Relaxed structures from a DFT study of Co at the (11-22)[1-100] symmetric tilt grain boundary in hcp Ru

They can include metastable forms and reference structures, such as a clean host or a free molecule. Learned potentials proposed many of the starting structures, and made any amorphous part.

A periodic cell (CoRu175, net moment 1.6 μB), relaxed in r2SCAN with the first 24 atoms held:
176
Lattice="9.3673 5.0477 0 0 10.0955 0 0 0 25.3809" pbc="T T T"
Ru 0.763 2.331 0
Ru 1.579 4.855 0
Ru 6.263 4.855 0
Ru 0.763 7.378 0
Ru 5.446 7.378 0
Ru 1.579 9.902 0
Ru 6.263 9.902 0
Ru 5.446 12.426 0
Ru 3.11 3.063 1.249
Ru 3.916 5.587 1.249
Ru 8.599 5.587 1.249
Ru 3.11 8.111 1.249
Ru 7.793 8.111 1.249
Ru 3.916 10.635 1.249
Ru 8.599 10.635 1.249
Ru 7.793 13.159 1.249
Ru 3.11 3.063 24.132
Ru 3.916 5.587 24.132
Ru 8.599 5.587 24.132
Ru 3.11 8.111 24.132
Ru 7.793 8.111 24.132
Ru 3.916 10.635 24.132
Ru 8.599 10.635 24.132
Ru 7.793 13.159 24.132
Ru 1.579 1.249 2.324
Ru 0.763 3.772 2.326
Ru 5.447 3.772 2.327
Ru 1.58 6.297 2.325
Ru 6.263 6.297 2.324
Ru 0.762 8.819 2.326
Ru 5.446 8.819 2.326
Ru 6.263 11.344 2.323
Ru 3.119 4.497 3.508
Ru 7.803 4.496 3.508
Ru 3.907 7.019 3.507
Ru 8.592 7.019 3.505
Ru 3.119 9.543 3.508
Ru 7.803 9.544 3.508
Ru 3.907 12.067 3.506
Ru 8.591 12.067 3.507
Ru 1.562 2.691 4.628
Ru 0.783 5.218 4.627
Ru 5.466 5.217 4.627
Ru 1.562 7.741 4.625
Ru 6.245 7.739 4.626
Ru 0.785 10.265 4.629
Ru 5.467 10.265 4.627
Ru 6.247 12.787 4.626
Ru 3.907 3.429 5.787
Ru 3.124 5.952 5.791
Ru 7.807 5.954 5.787
Ru 3.906 8.477 5.785
Ru 8.59 8.477 5.787
Ru 3.124 11.004 5.786
Ru 7.808 11.002 5.788
Ru 8.591 13.526 5.786
Ru 0.779 1.619 6.909
Ru 1.562 4.14 6.912
Ru 6.249 4.139 6.909
Ru 0.782 6.667 6.914
Ru 5.467 6.665 6.913
Ru 1.565 9.191 6.92
Ru 6.25 9.188 6.911
Ru 5.466 11.714 6.911
Ru 3.126 2.353 8.07
Ru 3.904 4.875 8.073
Ru 8.589 4.877 8.069
Ru 3.126 7.404 8.07
Ru 7.811 7.402 8.067
Ru 3.906 9.927 8.068
Ru 8.591 9.922 8.068
Ru 7.808 12.446 8.073
Ru 0.791 3.074 9.207
Ru 5.467 3.078 9.193
Ru 1.569 5.597 9.192
Ru 6.264 5.6 9.194
Ru 0.78 8.129 9.194
Ru 5.464 8.124 9.191
Ru 6.244 10.646 9.195
Ru 1.574 10.653 9.186
Ru 3.095 3.8 10.373
Ru 3.922 6.319 10.364
Ru 8.606 6.318 10.364
Ru 3.109 8.843 10.372
Ru 7.793 8.841 10.371
Ru 3.913 11.376 10.363
Ru 8.614 11.363 10.375
Ru 7.796 13.889 10.369
Co 1.575 1.973 11.413
Ru 0.782 4.491 11.435
Ru 5.455 4.509 11.444
Ru 1.571 7.035 11.443
Ru 6.261 7.035 11.445
Ru 5.452 9.557 11.443
Ru 6.261 12.079 11.444
Ru 0.789 9.583 11.457
Ru 3.92 2.714 12.693
Ru 3.108 5.242 12.685
Ru 7.789 5.237 12.69
Ru 3.919 7.766 12.694
Ru 8.628 7.75 12.688
Ru 3.098 10.3 12.677
Ru 7.792 10.285 12.696
Ru 8.608 12.813 12.687
Ru 1.568 1.983 13.894
Ru 0.768 4.51 13.935
Ru 5.454 4.505 13.936
Ru 1.576 7.034 13.94
Ru 6.261 7.034 13.935
Ru 0.765 9.554 13.94
Ru 5.45 9.556 13.935
Ru 6.257 12.081 13.939
Ru 3.1 3.791 15.004
Ru 3.923 6.319 15.013
Ru 8.602 6.322 15.012
Ru 3.106 8.842 15.014
Ru 7.787 8.848 15.009
Ru 3.922 11.37 15.009
Ru 8.605 11.369 15.014
Ru 7.788 13.891 15.015
Ru 0.781 3.074 16.178
Ru 5.458 3.075 16.193
Ru 1.566 5.598 16.193
Ru 6.249 5.598 16.193
Ru 0.778 8.124 16.194
Ru 5.459 8.123 16.192
Ru 6.248 10.647 16.193
Ru 1.567 10.653 16.179
Ru 3.121 2.357 17.307
Ru 3.902 4.879 17.31
Ru 8.587 4.88 17.311
Ru 3.122 7.405 17.308
Ru 7.807 7.402 17.311
Ru 3.902 9.929 17.311
Ru 8.589 9.921 17.306
Ru 7.806 12.451 17.311
Ru 0.78 1.617 18.467
Ru 1.561 4.141 18.47
Ru 6.247 4.142 18.473
Ru 0.779 6.666 18.471
Ru 5.463 6.666 18.471
Ru 1.563 9.191 18.471
Ru 6.246 9.189 18.472
Ru 5.463 11.713 18.472
Ru 3.905 3.429 19.594
Ru 3.122 5.953 19.594
Ru 7.806 5.954 19.594
Ru 3.905 8.477 19.593
Ru 8.589 8.477 19.594
Ru 3.122 11.002 19.594
Ru 7.806 11.001 19.593
Ru 8.589 13.525 19.594
Ru 1.562 2.692 20.756
Ru 0.781 5.216 20.754
Ru 5.464 5.215 20.755
Ru 1.562 7.739 20.756
Ru 6.246 7.739 20.757
Ru 0.781 10.264 20.754
Ru 5.464 10.264 20.756
Ru 6.246 12.787 20.757
Ru 3.119 4.497 21.873
Ru 7.803 4.497 21.873
Ru 3.907 7.02 21.874
Ru 8.592 7.02 21.874
Ru 3.119 9.545 21.873
Ru 7.803 9.545 21.873
Ru 3.908 12.068 21.874
Ru 8.592 12.067 21.874
Ru 1.58 1.251 23.056
Ru 0.762 3.772 23.055
Ru 5.446 3.773 23.055
Ru 1.58 6.298 23.055
Ru 6.263 6.298 23.056
Ru 0.762 8.821 23.054
Ru 5.446 8.82 23.055
Ru 6.264 11.346 23.056

A periodic cell (CoRu175, net moment 1.5 μB), relaxed in r2SCAN with the first 24 atoms held:
176
Lattice="9.3673 5.0477 0 0 10.0955 0 0 0 25.3809" pbc="T T T"
Ru 0.763 2.331 0
Ru 1.579 4.855 0
Ru 6.263 4.855 0
Ru 0.763 7.378 0
Ru 5.446 7.378 0
Ru 1.579 9.902 0
Ru 6.263 9.902 0
Ru 5.446 12.426 0
Ru 3.11 3.063 1.249
Ru 3.916 5.587 1.249
Ru 8.599 5.587 1.249
Ru 3.11 8.111 1.249
Ru 7.793 8.111 1.249
Ru 3.916 10.635 1.249
Ru 8.599 10.635 1.249
Ru 7.793 13.159 1.249
Ru 3.11 3.063 24.132
Ru 3.916 5.587 24.132
Ru 8.599 5.587 24.132
Ru 3.11 8.111 24.132
Ru 7.793 8.111 24.132
Ru 3.916 10.635 24.132
Ru 8.599 10.635 24.132
Ru 7.793 13.159 24.132
Ru 1.579 1.251 2.325
Ru 0.762 3.769 2.328
Ru 5.447 3.771 2.326
Ru 1.579 6.297 2.323
Ru 6.263 6.297 2.323
Ru 0.762 8.821 2.325
Ru 5.445 8.819 2.327
Ru 6.264 11.344 2.324
Ru 3.12 4.495 3.508
Ru 7.804 4.497 3.506
Ru 3.907 7.018 3.506
Ru 8.591 7.02 3.505
Ru 3.118 9.544 3.507
Ru 7.803 9.543 3.508
Ru 3.907 12.065 3.505
Ru 8.59 12.062 3.509
Ru 1.563 2.692 4.625
Ru 0.784 5.216 4.628
Ru 5.465 5.216 4.627
Ru 1.561 7.741 4.626
Ru 6.247 7.739 4.624
Ru 0.781 10.267 4.638
Ru 5.465 10.263 4.626
Ru 6.244 12.787 4.627
Ru 3.904 3.427 5.784
Ru 3.121 5.952 5.784
Ru 7.808 5.954 5.784
Ru 3.908 8.471 5.786
Ru 8.59 8.476 5.786
Ru 3.123 11.002 5.784
Ru 7.805 11 5.789
Ru 8.589 13.523 5.784
Ru 0.78 1.623 6.918
Ru 1.556 4.144 6.922
Ru 6.249 4.139 6.906
Ru 0.781 6.661 6.911
Ru 5.477 6.666 6.913
Ru 1.565 9.189 6.907
Ru 6.246 9.189 6.91
Ru 5.454 11.714 6.914
Ru 3.117 2.356 8.072
Ru 3.907 4.875 8.065
Ru 8.589 4.875 8.068
Ru 3.123 7.402 8.068
Ru 7.82 7.405 8.069
Ru 3.902 9.923 8.065
Ru 8.607 9.919 8.069
Ru 7.81 12.447 8.066
Co 0.777 3.073 9.174
Ru 5.467 3.074 9.185
Ru 1.561 5.588 9.173
Ru 6.252 5.599 9.183
Ru 0.783 8.121 9.186
Ru 5.461 8.121 9.185
Ru 6.251 10.642 9.183
Ru 1.558 10.654 9.195
Ru 3.098 3.794 10.352
Ru 3.921 6.322 10.363
Ru 8.623 6.323 10.361
Ru 3.105 8.844 10.367
Ru 7.796 8.843 10.362
Ru 3.929 11.369 10.364
Ru 8.61 11.372 10.362
Ru 7.791 13.895 10.369
Ru 1.568 1.996 11.412
Ru 0.769 4.478 11.417
Ru 5.438 4.505 11.432
Ru 1.574 7.021 11.439
Ru 6.257 7.027 11.435
Ru 0.771 9.556 11.439
Ru 5.468 9.551 11.435
Ru 6.261 12.077 11.438
Ru 3.925 2.716 12.693
Ru 3.109 5.239 12.691
Ru 7.79 5.241 12.685
Ru 3.926 7.766 12.686
Ru 8.606 7.76 12.689
Ru 3.103 10.294 12.684
Ru 7.792 10.287 12.689
Ru 8.608 12.811 12.69
Ru 1.577 1.987 13.922
Ru 0.77 4.512 13.919
Ru 5.456 4.508 13.932
Ru 1.578 7.035 13.934
Ru 6.26 7.033 13.934
Ru 0.771 9.558 13.936
Ru 5.453 9.558 13.933
Ru 6.263 12.081 13.935
Ru 3.106 3.798 15.01
Ru 3.924 6.322 15.012
Ru 8.606 6.324 15.012
Ru 3.107 8.846 15.009
Ru 7.791 8.845 15.011
Ru 3.923 11.371 15.009
Ru 8.608 11.37 15.011
Ru 7.791 13.894 15.01
Ru 0.779 3.076 16.184
Ru 5.461 3.077 16.191
Ru 1.566 5.6 16.19
Ru 6.251 5.6 16.192
Ru 0.779 8.124 16.191
Ru 5.462 8.124 16.191
Ru 1.567 10.649 16.192
Ru 6.25 10.647 16.192
Ru 3.124 2.356 17.308
Ru 3.904 4.88 17.309
Ru 8.589 4.88 17.31
Ru 3.124 7.405 17.309
Ru 7.808 7.404 17.309
Ru 3.905 9.928 17.31
Ru 8.589 9.928 17.309
Ru 7.808 12.452 17.31
Ru 0.78 1.619 18.47
Ru 1.563 4.142 18.47
Ru 6.247 4.142 18.472
Ru 0.781 6.666 18.471
Ru 5.464 6.667 18.471
Ru 1.563 9.191 18.471
Ru 6.247 9.19 18.472
Ru 5.464 11.714 18.471
Ru 3.906 3.43 19.594
Ru 3.123 5.954 19.593
Ru 7.807 5.955 19.594
Ru 3.906 8.477 19.594
Ru 8.59 8.478 19.594
Ru 3.123 11.002 19.593
Ru 7.807 11.002 19.593
Ru 8.59 13.525 19.594
Ru 1.563 2.692 20.756
Ru 0.782 5.216 20.755
Ru 5.465 5.216 20.755
Ru 1.562 7.74 20.756
Ru 6.246 7.74 20.756
Ru 0.782 10.264 20.755
Ru 5.465 10.264 20.755
Ru 6.246 12.788 20.756
Ru 3.12 4.497 21.873
Ru 7.803 4.497 21.873
Ru 3.908 7.02 21.874
Ru 8.592 7.02 21.874
Ru 3.12 9.545 21.873
Ru 7.803 9.545 21.873
Ru 3.908 12.068 21.874
Ru 8.592 12.068 21.874
Ru 1.58 1.251 23.056
Ru 0.763 3.773 23.055
Ru 5.446 3.773 23.055
Ru 1.58 6.298 23.056
Ru 6.264 6.299 23.056
Ru 0.762 8.821 23.055
Ru 5.446 8.821 23.054
Ru 6.264 11.346 23.056

A periodic cell (CoRu175, net moment 1.5 μB), relaxed in r2SCAN with the first 24 atoms held:
176
Lattice="9.3673 5.0477 0 0 10.0955 0 0 0 25.3809" pbc="T T T"
Ru 0.763 2.331 0
Ru 1.579 4.855 0
Ru 6.263 4.855 0
Ru 0.763 7.378 0
Ru 5.446 7.378 0
Ru 1.579 9.902 0
Ru 6.263 9.902 0
Ru 5.446 12.426 0
Ru 3.11 3.063 1.249
Ru 3.916 5.587 1.249
Ru 8.599 5.587 1.249
Ru 3.11 8.111 1.249
Ru 7.793 8.111 1.249
Ru 3.916 10.635 1.249
Ru 8.599 10.635 1.249
Ru 7.793 13.159 1.249
Ru 3.11 3.063 24.132
Ru 3.916 5.587 24.132
Ru 8.599 5.587 24.132
Ru 3.11 8.111 24.132
Ru 7.793 8.111 24.132
Ru 3.916 10.635 24.132
Ru 8.599 10.635 24.132
Ru 7.793 13.159 24.132
Ru 1.579 1.25 2.323
Ru 0.763 3.772 2.327
Ru 5.446 3.773 2.327
Ru 1.579 6.298 2.324
Ru 6.263 6.298 2.325
Ru 0.763 8.82 2.326
Ru 5.446 8.819 2.327
Ru 6.263 11.345 2.323
Ru 3.118 4.497 3.508
Ru 7.801 4.497 3.508
Ru 3.907 7.021 3.505
Ru 8.589 7.02 3.506
Ru 3.12 9.546 3.509
Ru 7.802 9.545 3.508
Ru 3.907 12.066 3.508
Ru 8.591 12.068 3.506
Ru 1.561 2.692 4.626
Ru 0.783 5.218 4.626
Ru 5.466 5.214 4.629
Ru 1.562 7.741 4.625
Ru 6.243 7.741 4.624
Ru 0.782 10.265 4.625
Ru 5.466 10.268 4.624
Ru 6.245 12.788 4.626
Ru 3.903 3.431 5.787
Ru 3.123 5.958 5.79
Ru 7.807 5.956 5.788
Ru 3.906 8.481 5.795
Ru 8.59 8.479 5.786
Ru 3.12 11.004 5.786
Ru 7.805 11.004 5.786
Ru 8.59 13.526 5.785
Ru 0.781 1.617 6.908
Ru 1.565 4.14 6.907
Ru 6.247 4.14 6.911
Ru 0.777 6.66 6.912
Ru 5.464 6.665 6.909
Ru 1.563 9.189 6.906
Ru 6.247 9.189 6.905
Ru 5.463 11.713 6.908
Ru 3.134 2.361 8.084
Ru 3.905 4.877 8.071
Ru 8.597 4.881 8.072
Ru 3.124 7.405 8.068
Ru 7.808 7.404 8.069
Ru 3.904 9.932 8.071
Ru 8.576 9.929 8.072
Ru 7.809 12.454 8.072
Ru 0.778 3.076 9.187
Ru 5.446 3.075 9.191
Ru 1.568 5.601 9.188
Ru 6.252 5.599 9.186
Ru 0.781 8.126 9.186
Ru 5.464 8.123 9.186
Ru 1.578 10.649 9.187
Ru 6.237 10.653 9.187
Ru 3.118 3.79 10.355
Ru 3.921 6.326 10.366
Ru 8.605 6.325 10.365
Ru 7.791 8.85 10.368
Ru 3.117 8.864 10.384
Co 3.923 11.372 10.352
Ru 8.609 11.372 10.366
Ru 7.79 13.892 10.369
Ru 1.599 1.978 11.43
Ru 0.775 4.51 11.443
Ru 5.453 4.513 11.44
Ru 1.579 7.038 11.439
Ru 6.263 7.042 11.444
Ru 0.769 9.558 11.438
Ru 5.434 9.559 11.422
Ru 6.249 12.077 11.441
Ru 3.921 2.701 12.675
Ru 3.109 5.238 12.686
Ru 7.791 5.241 12.69
Ru 3.925 7.767 12.689
Ru 8.624 7.757 12.68
Ru 3.114 10.283 12.688
Ru 7.79 10.283 12.687
Ru 8.597 12.806 12.683
Ru 1.581 1.979 13.932
Ru 0.772 4.508 13.938
Ru 5.455 4.506 13.937
Ru 1.575 7.029 13.935
Ru 6.262 7.033 13.937
Ru 0.767 9.552 13.936
Ru 5.454 9.554 13.931
Ru 6.261 12.077 13.938
Ru 3.113 3.789 15
Ru 3.925 6.321 15.012
Ru 8.609 6.321 15.013
Ru 3.106 8.847 15.007
Ru 7.792 8.843 15.009
Ru 3.927 11.366 15.014
Ru 8.609 11.369 15.014
Ru 7.79 13.892 15.011
Ru 0.78 3.072 16.19
Ru 5.463 3.073 16.193
Ru 1.57 5.594 16.193
Ru 6.251 5.596 16.193
Ru 0.779 8.121 16.193
Ru 5.462 8.121 16.192
Ru 1.567 10.644 16.192
Ru 6.251 10.643 16.194
Ru 3.125 2.354 17.309
Ru 3.905 4.878 17.31
Ru 8.589 4.877 17.311
Ru 3.125 7.402 17.31
Ru 7.808 7.402 17.31
Ru 3.905 9.925 17.311
Ru 8.59 9.925 17.311
Ru 7.808 12.448 17.31
Ru 0.781 1.616 18.472
Ru 1.564 4.14 18.472
Ru 6.248 4.14 18.473
Ru 0.781 6.664 18.472
Ru 5.465 6.664 18.471
Ru 1.564 9.187 18.472
Ru 6.248 9.187 18.472
Ru 5.465 11.713 18.473
Ru 3.907 3.428 19.595
Ru 3.123 5.952 19.594
Ru 7.807 5.952 19.594
Ru 3.906 8.476 19.595
Ru 8.59 8.476 19.595
Ru 3.124 11 19.594
Ru 7.807 11 19.594
Ru 8.59 13.524 19.595
Ru 1.563 2.69 20.757
Ru 0.782 5.215 20.756
Ru 5.465 5.215 20.756
Ru 1.563 7.738 20.757
Ru 6.247 7.738 20.757
Ru 0.782 10.263 20.756
Ru 5.466 10.262 20.756
Ru 6.247 12.786 20.757
Ru 3.12 4.496 21.873
Ru 7.803 4.496 21.873
Ru 3.908 7.019 21.875
Ru 8.592 7.02 21.875
Ru 3.12 9.544 21.873
Ru 7.803 9.544 21.874
Ru 3.908 12.067 21.875
Ru 8.592 12.067 21.875
Ru 1.58 1.25 23.056
Ru 0.763 3.772 23.055
Ru 5.447 3.772 23.055
Ru 1.58 6.298 23.056
Ru 6.264 6.298 23.056
Ru 0.763 8.82 23.055
Ru 5.446 8.82 23.055
Ru 6.264 11.345 23.056

A periodic cell (CoRu175, net moment 1.8 μB), relaxed in r2SCAN with the first 24 atoms held:
176
Lattice="9.3673 5.0477 0 0 10.0955 0 0 0 25.3809" pbc="T T T"
Ru 0.763 2.331 0
Ru 1.579 4.855 0
Ru 6.263 4.855 0
Ru 0.763 7.378 0
Ru 5.446 7.378 0
Ru 1.579 9.902 0
Ru 6.263 9.902 0
Ru 5.446 12.426 0
Ru 3.11 3.063 1.249
Ru 3.916 5.587 1.249
Ru 8.599 5.587 1.249
Ru 3.11 8.111 1.249
Ru 7.793 8.111 1.249
Ru 3.916 10.635 1.249
Ru 8.599 10.635 1.249
Ru 7.793 13.159 1.249
Ru 3.11 3.063 24.132
Ru 3.916 5.587 24.132
Ru 8.599 5.587 24.132
Ru 3.11 8.111 24.132
Ru 7.793 8.111 24.132
Ru 3.916 10.635 24.132
Ru 8.599 10.635 24.132
Ru 7.793 13.159 24.132
Ru 1.579 1.249 2.324
Ru 0.762 3.772 2.326
Ru 5.446 3.772 2.327
Ru 1.579 6.297 2.323
Ru 6.263 6.296 2.323
Ru 0.762 8.819 2.326
Ru 5.446 8.82 2.327
Ru 6.263 11.345 2.324
Ru 3.119 4.496 3.507
Ru 7.803 4.496 3.508
Ru 3.907 7.019 3.506
Ru 8.59 7.019 3.506
Ru 3.119 9.544 3.508
Ru 7.802 9.544 3.508
Ru 3.907 12.067 3.506
Ru 8.59 12.067 3.506
Ru 1.562 2.692 4.625
Ru 0.782 5.217 4.626
Ru 5.466 5.218 4.627
Ru 1.562 7.74 4.626
Ru 6.245 7.74 4.627
Ru 0.783 10.264 4.627
Ru 5.466 10.264 4.627
Ru 6.245 12.787 4.625
Ru 3.906 3.429 5.787
Ru 3.123 5.955 5.787
Ru 7.806 5.955 5.787
Ru 3.905 8.478 5.784
Ru 8.589 8.477 5.786
Ru 3.124 11.003 5.788
Ru 7.806 11.002 5.787
Ru 8.59 13.525 5.786
Ru 0.78 1.617 6.91
Ru 1.563 4.14 6.908
Ru 6.247 4.14 6.911
Ru 0.781 6.665 6.91
Ru 5.464 6.661 6.912
Ru 1.564 9.189 6.91
Ru 6.246 9.187 6.909
Ru 5.465 11.714 6.91
Ru 3.124 2.356 8.07
Ru 3.904 4.876 8.072
Ru 8.587 4.876 8.071
Ru 3.126 7.403 8.072
Ru 7.809 7.403 8.073
Ru 3.905 9.93 8.078
Ru 8.589 9.924 8.069
Ru 7.808 12.451 8.07
Ru 0.78 3.076 9.188
Ru 5.464 3.074 9.192
Ru 1.568 5.596 9.187
Ru 6.251 5.595 9.191
Ru 0.779 8.118 9.19
Ru 5.463 8.12 9.189
Ru 1.569 10.647 9.186
Ru 6.25 10.646 9.186
Ru 3.111 3.801 10.382
Ru 3.923 6.316 10.373
Ru 8.618 6.326 10.373
Ru 3.108 8.844 10.368
Ru 7.791 8.845 10.371
Ru 3.925 11.372 10.369
Ru 8.598 11.374 10.374
Ru 7.793 13.896 10.376
Ru 0.77 4.51 11.442
Ru 5.444 4.502 11.447
Ru 1.578 7.031 11.441
Ru 6.259 7.026 11.44
Ru 0.78 9.556 11.444
Ru 5.455 9.552 11.442
Ru 6.254 12.078 11.448
Ru 1.576 1.986 11.454
Co 3.922 2.708 12.692
Ru 3.113 5.228 12.692
Ru 7.797 5.24 12.691
Ru 3.918 7.763 12.693
Ru 8.603 7.766 12.692
Ru 3.133 10.308 12.691
Ru 7.792 10.289 12.692
Ru 8.618 12.814 12.692
Ru 1.579 1.988 13.928
Ru 0.769 4.51 13.94
Ru 5.444 4.501 13.934
Ru 1.58 7.033 13.94
Ru 6.262 7.027 13.942
Ru 0.78 9.557 13.937
Ru 5.455 9.552 13.939
Ru 6.256 12.079 13.934
Ru 3.111 3.802 15.003
Ru 3.924 6.315 15.008
Ru 8.619 6.325 15.009
Ru 3.108 8.843 15.015
Ru 7.791 8.845 15.013
Ru 3.925 11.371 15.012
Ru 8.598 11.373 15.008
Ru 7.793 13.895 15.008
Ru 0.78 3.076 16.195
Ru 5.463 3.074 16.19
Ru 1.568 5.596 16.196
Ru 6.251 5.595 16.19
Ru 0.777 8.118 16.192
Ru 5.462 8.12 16.194
Ru 1.569 10.647 16.196
Ru 6.25 10.646 16.197
Ru 3.123 2.357 17.31
Ru 3.905 4.877 17.31
Ru 8.589 4.878 17.31
Ru 3.126 7.404 17.309
Ru 7.809 7.403 17.308
Ru 3.906 9.932 17.303
Ru 8.59 9.926 17.312
Ru 7.807 12.452 17.311
Ru 0.78 1.618 18.473
Ru 1.564 4.142 18.474
Ru 6.247 4.141 18.471
Ru 0.781 6.667 18.473
Ru 5.464 6.662 18.47
Ru 1.564 9.191 18.472
Ru 6.247 9.189 18.473
Ru 5.464 11.715 18.473
Ru 3.906 3.429 19.594
Ru 3.123 5.954 19.595
Ru 7.806 5.954 19.594
Ru 3.906 8.478 19.596
Ru 8.589 8.477 19.595
Ru 3.124 11.002 19.593
Ru 7.807 11.001 19.595
Ru 8.591 13.525 19.595
Ru 1.563 2.691 20.758
Ru 0.782 5.216 20.757
Ru 5.465 5.216 20.756
Ru 1.563 7.74 20.756
Ru 6.246 7.74 20.756
Ru 0.782 10.263 20.756
Ru 5.465 10.263 20.755
Ru 6.246 12.787 20.757
Ru 3.12 4.497 21.874
Ru 7.803 4.497 21.873
Ru 3.908 7.02 21.875
Ru 8.592 7.02 21.875
Ru 3.12 9.545 21.873
Ru 7.803 9.545 21.873
Ru 3.908 12.067 21.875
Ru 8.592 12.068 21.875
Ru 1.58 1.25 23.056
Ru 0.763 3.773 23.055
Ru 5.446 3.772 23.055
Ru 1.58 6.298 23.057
Ru 6.263 6.298 23.057
Ru 0.763 8.82 23.055
Ru 5.446 8.821 23.055
Ru 6.264 11.347 23.056

A slab (CoRu175, net moment 1 μB), relaxed in r2SCAN with the first 24 atoms held:
176
Lattice="9.3673 5.0477 0 0 10.0955 0 0 0 36.82" pbc="T T F"
Ru 3.11 3.058 16.586
Ru 3.917 5.582 16.586
Ru 8.601 5.582 16.586
Ru 3.11 8.106 16.586
Ru 7.793 8.106 16.586
Ru 3.917 10.629 16.586
Ru 8.601 10.63 16.586
Ru 7.793 13.153 16.586
Ru 0.765 2.327 17.836
Ru 1.579 4.851 17.836
Ru 6.262 4.851 17.836
Ru 0.765 7.375 17.836
Ru 5.448 7.375 17.836
Ru 1.579 9.899 17.836
Ru 6.262 9.899 17.836
Ru 5.448 12.423 17.836
Ru 3.112 3.066 19.086
Ru 3.915 5.59 19.086
Ru 8.599 5.59 19.086
Ru 3.112 8.114 19.086
Ru 7.795 8.114 19.086
Ru 3.915 10.637 19.086
Ru 8.599 10.637 19.086
Ru 7.795 13.161 19.086
Ru 1.544 1.985 6.505
Ru 5.488 4.512 6.496
Ru 1.553 7.036 6.499
Ru 6.222 7.038 6.491
Ru 0.795 9.559 6.507
Ru 5.48 9.562 6.496
Ru 6.23 12.084 6.495
Co 0.767 4.481 6.569
Ru 3.158 3.808 7.463
Ru 3.891 6.339 7.481
Ru 8.563 6.332 7.471
Ru 7.81 8.847 7.493
Ru 3.142 8.852 7.469
Ru 3.884 11.382 7.465
Ru 8.583 11.371 7.474
Ru 7.828 13.906 7.472
Ru 5.441 3.061 8.642
Ru 6.264 5.583 8.645
Ru 0.767 8.1 8.642
Ru 5.455 8.109 8.642
Ru 1.578 10.627 8.647
Ru 6.258 10.639 8.643
Ru 0.758 3.046 8.655
Ru 1.581 5.606 8.654
Ru 3.129 2.363 9.755
Ru 3.896 4.883 9.758
Ru 8.578 4.879 9.761
Ru 3.132 7.406 9.767
Ru 7.813 7.409 9.762
Ru 3.895 9.926 9.761
Ru 8.585 9.93 9.762
Ru 7.809 12.453 9.761
Ru 0.781 1.614 10.924
Ru 1.564 4.135 10.93
Ru 6.248 4.131 10.93
Ru 0.779 6.657 10.934
Ru 5.462 6.654 10.932
Ru 1.563 9.182 10.931
Ru 6.249 9.178 10.932
Ru 5.464 11.701 10.931
Ru 7.807 10.999 12.049
Ru 8.589 13.518 12.048
Ru 3.905 3.427 12.051
Ru 3.123 5.952 12.051
Ru 7.806 5.951 12.055
Ru 3.906 8.476 12.052
Ru 8.589 8.475 12.055
Ru 3.121 11 12.052
Ru 1.561 2.686 13.21
Ru 0.783 5.206 13.21
Ru 5.467 5.208 13.209
Ru 1.561 7.731 13.212
Ru 6.244 7.732 13.212
Ru 0.781 10.257 13.211
Ru 5.466 10.256 13.21
Ru 6.245 12.779 13.211
Ru 3.12 4.49 14.332
Ru 7.804 4.491 14.33
Ru 3.909 7.013 14.332
Ru 8.593 7.012 14.332
Ru 3.12 9.539 14.331
Ru 7.802 9.538 14.331
Ru 3.91 12.061 14.332
Ru 8.594 12.06 14.332
Ru 1.58 1.245 15.513
Ru 0.765 3.767 15.511
Ru 5.448 3.767 15.512
Ru 1.58 6.294 15.514
Ru 6.264 6.292 15.513
Ru 0.765 8.816 15.512
Ru 5.448 8.815 15.512
Ru 6.263 11.341 15.513
Ru 1.581 1.254 20.162
Ru 0.763 3.777 20.164
Ru 5.446 3.777 20.164
Ru 1.581 6.301 20.163
Ru 6.264 6.302 20.162
Ru 0.763 8.825 20.164
Ru 5.446 8.825 20.164
Ru 6.264 11.349 20.163
Ru 3.121 4.498 21.344
Ru 7.805 4.498 21.344
Ru 3.908 7.021 21.343
Ru 8.592 7.021 21.343
Ru 3.121 9.545 21.344
Ru 7.805 9.545 21.344
Ru 3.908 12.069 21.343
Ru 8.592 12.069 21.343
Ru 1.563 2.693 22.461
Ru 0.783 5.217 22.462
Ru 5.466 5.217 22.462
Ru 1.563 7.741 22.461
Ru 6.247 7.74 22.461
Ru 0.782 10.265 22.462
Ru 5.466 10.265 22.462
Ru 6.247 12.788 22.461
Ru 3.906 3.427 23.619
Ru 3.122 5.951 23.62
Ru 7.806 5.951 23.62
Ru 3.906 8.475 23.619
Ru 8.59 8.475 23.619
Ru 3.122 10.999 23.62
Ru 7.806 10.999 23.62
Ru 8.59 13.523 23.619
Ru 0.784 1.631 24.755
Ru 1.56 4.155 24.753
Ru 6.243 4.155 24.753
Ru 0.784 6.679 24.755
Ru 5.467 6.679 24.755
Ru 1.56 9.203 24.753
Ru 6.243 9.203 24.753
Ru 5.467 11.727 24.755
Ru 3.12 2.345 25.89
Ru 3.908 4.868 25.89
Ru 8.592 4.868 25.89
Ru 3.12 7.392 25.89
Ru 7.804 7.393 25.89
Ru 3.908 9.916 25.89
Ru 8.592 9.916 25.89
Ru 7.804 12.44 25.89
Ru 0.791 3.091 27.051
Ru 5.474 3.091 27.051
Ru 1.554 5.615 27.053
Ru 6.238 5.615 27.053
Ru 0.791 8.139 27.051
Ru 5.474 8.139 27.051
Ru 1.554 10.663 27.053
Ru 6.238 10.663 27.053
Ru 3.105 3.794 28.172
Ru 3.923 6.319 28.173
Ru 8.607 6.319 28.173
Ru 3.105 8.842 28.172
Ru 7.789 8.842 28.172
Ru 3.923 11.367 28.173
Ru 8.607 11.367 28.173
Ru 7.789 13.89 28.172
Ru 1.546 2.014 29.344
Ru 0.8 4.538 29.343
Ru 5.484 4.538 29.342
Ru 1.546 7.061 29.344
Ru 6.229 7.061 29.344
Ru 0.8 9.586 29.343
Ru 5.484 9.586 29.342
Ru 6.229 12.109 29.344
Ru 3.881 2.729 30.32
Ru 3.148 5.249 30.32
Ru 7.832 5.249 30.32
Ru 3.881 7.777 30.32
Ru 8.564 7.777 30.32
Ru 3.148 10.297 30.32
Ru 7.832 10.297 30.32
Ru 8.564 12.825 30.32
